Relaxed structures: In0.75Al0.25As/AlAs0.25Sb0.75 on In0.875Al0.125As(001)

Each layer is strained to the substrate's lattice, and an alloy is one quasirandom cell.

A superlattice of the two layers (Al29As30In19Sb18), relaxed in r2SCAN:
96
Lattice="8.5334 0 0 0 8.5334 0 0 0 35.8585" pbc="T T T"
In 0.04 4.208 0.641
In 0.009 0.06 0.695
Al 4.235 4.276 0.716
In 4.265 8.515 0.719
As 6.31 4.266 2.072
As 6.401 0.007 2.213
As 2.232 4.274 2.151
As 2.14 8.528 2.238
In 2.201 2.152 3.714
In 6.336 2.169 3.685
In 6.363 6.37 3.682
In 2.178 6.383 3.752
As 8.526 2.15 5.122
As 8.51 6.39 5.182
As 4.277 2.14 5.334
As 4.302 6.398 5.349
Al 4.289 0.017 6.661
In 8.503 0.028 6.666
In 8.505 4.245 6.67
Al 4.289 4.255 6.657
As 2.245 0.002 8.041
As 2.239 4.268 8.012
As 6.278 0.104 8.136
As 6.288 4.167 8.109
In 6.339 6.387 9.549
In 2.195 2.154 9.559
Al 6.339 2.154 9.552
In 2.2 6.383 9.558
As 8.428 2.142 10.892
As 8.531 6.399 10.982
As 4.378 2.241 11.071
As 4.276 6.299 11.165
In 4.289 0.027 12.521
In 8.508 0.026 12.465
Al 4.3 4.247 12.537
In 8.496 4.248 12.487
As 2.223 4.247 13.888
As 2.119 0.016 13.978
As 6.305 4.268 13.996
As 6.412 8.531 14.04
In 6.386 2.13 15.55
In 2.145 2.157 15.482
In 2.16 6.374 15.455
In 6.376 6.403 15.561
As 0.029 2.131 17.047
As 0.04 6.404 17.027
As 4.234 2.114 17.081
As 4.227 6.415 17.106
Al 0.018 4.275 18.307
Al 4.155 0.017 18.437
Al 4.248 4.247 18.362
Al 0.102 8.526 18.364
Sb 6.424 0.007 19.846
As 2.099 0.017 19.861
Sb 2.108 4.259 19.897
Sb 6.424 4.251 19.864
Al 2.118 6.517 21.302
Al 2.029 2.028 21.353
Al 6.518 2.12 21.432
Al 6.407 6.404 21.387
As 0.025 2.109 22.848
Sb 4.255 2.112 22.829
Sb 0.019 6.411 22.917
Sb 4.241 6.417 22.899
Al 0 0.129 24.345
Al 0.017 4.126 24.323
Al 4.269 0.033 24.434
Al 4.252 4.229 24.408
Sb 2.112 0.063 25.939
Sb 6.424 0.063 25.942
Sb 2.111 4.195 25.945
Sb 6.423 4.2 25.943
Al 2.116 6.4 27.39
Al 6.418 6.414 27.414
Al 2.13 2.124 27.596
Al 6.401 2.112 27.613
As 0.015 2.098 28.95
As 4.249 2.107 28.941
Sb 0.015 6.426 28.968
Sb 4.252 6.418 28.954
Al 0.006 4.147 30.328
Al 4.167 0.129 30.445
Al 4.261 4.133 30.354
Al 0.092 0.114 30.454
As 2.131 0.081 31.901
Sb 6.394 0.068 31.919
Sb 2.117 4.218 31.891
Sb 6.417 4.194 31.888
Al 2.147 6.514 33.256
Al 2.048 2.053 33.442
Al 6.379 6.387 33.359
Al 6.502 2.141 33.555
Sb 0.026 6.427 34.821
As 0.039 2.109 34.896
Sb 4.232 6.323 34.888
Sb 4.242 2.205 34.95
